Relaxed structures from a DFT study of these cases:
- solid Ru(GeCl3)2(CO)4; molecular crystal, 4 formula units per primitive cell
- gaseous Ru(GeCl3)2(CO)4; 4 formula units per primitive cell

They can include metastable forms, forms that only their symmetry keeps from distorting, and reference structures, such as a clean host or a free molecule. Many lattices were held, and may come from another functional.

The crystal (Ru(GeCl3)2(CO)4), relaxed in rev-vdW-DF2 with the lattice free:
{"group": "P2_1", "cell": {"a": 9.673, "b": 12.441, "c": 12.815, "beta": 91.24}, "sites": [["C", "2a", 0.0717, 0.4673, 0.9728], ["C", "2a", 0.0749, 0.3302, 0.7894], ["C", "2a", 0.1542, 0.9637, 0.1746], ["C", "2a", 0.2407, 0.5244, 0.7997], ["C", "2a", 0.2519, 0.0261, 0.6556], ["C", "2a", 0.3468, 0.4916, 0.3131], ["C", "2a", 0.4358, 0.8456, 0.6446], ["C", "2a", 0.4717, 0.0232, 0.5084], ["Cl", "2a", 0.0344, 0.8704, 0.4645], ["Cl", "2a", 0.0882, 0.7942, 0.7427], ["Cl", "2a", 0.1011, 0.7315, 0.0032], ["Cl", "2a", 0.1669, 0.1201, 0.4052], ["Cl", "2a", 0.1756, 0.5907, 0.5417], ["Cl", "2a", 0.2114, 0.2295, 0.1325], ["Cl", "2a", 0.2388, 0.0361, 0.918], ["Cl", "2a", 0.3237, 0.7655, 0.3591], ["Cl", "2a", 0.3327, 0.2944, 0.5758], ["Cl", "2a", 0.4064, 0.5523, 0.0507], ["Cl", "2a", 0.432, 0.2799, 0.8313], ["Cl", "2a", 0.4419, 0.8084, 0.9043], ["Ge", "2a", 0.0037, 0.6807, 0.8543], ["Ge", "2a", 0.0097, 0.5148, 0.6273], ["Ge", "2a", 0.4311, 0.9755, 0.8547], ["Ge", "2a", 0.4725, 0.2042, 0.6818], ["O", "2a", 0.0849, 0.2405, 0.7707], ["O", "2a", 0.0857, 0.4606, 0.0616], ["O", "2a", 0.1353, 0.0419, 0.6558], ["O", "2a", 0.2306, 0.485, 0.2948], ["O", "2a", 0.272, 0.954, 0.1742], ["O", "2a", 0.3515, 0.5525, 0.7854], ["O", "2a", 0.4284, 0.7542, 0.6343], ["O", "2a", 0.4827, 0.0317, 0.4199], ["Ru", "2a", 0.0474, 0.4826, 0.8209], ["Ru", "2a", 0.4526, 0.0014, 0.6593]]}

A free molecule (4 C, 6 Cl, 2 Ge, 4 O and 1 Ru atoms), relaxed in rev-vdW-DF2:
17
pbc="F F F"
O -2.08 -0.526 2.921
O 1.714 1.793 1.875
O -1.77 -2.21 -1.284
O 1.639 -2.743 1.709
Cl -0.094 3.136 -1.257
Cl -2.911 1.163 -1.742
Cl -2.32 2.669 1.298
Cl 2.366 -2.326 -1.784
Cl 3.2 0.978 -1.29
Cl 0.531 0.108 -3.336
C -1.338 -0.449 2.047
C 1.067 0.976 1.394
C -1.143 -1.541 -0.594
C 1.023 -1.885 1.258
Ge -1.325 1.612 -0.333
Ge 1.495 -0.351 -1.451
Ru -0.054 -0.403 0.57
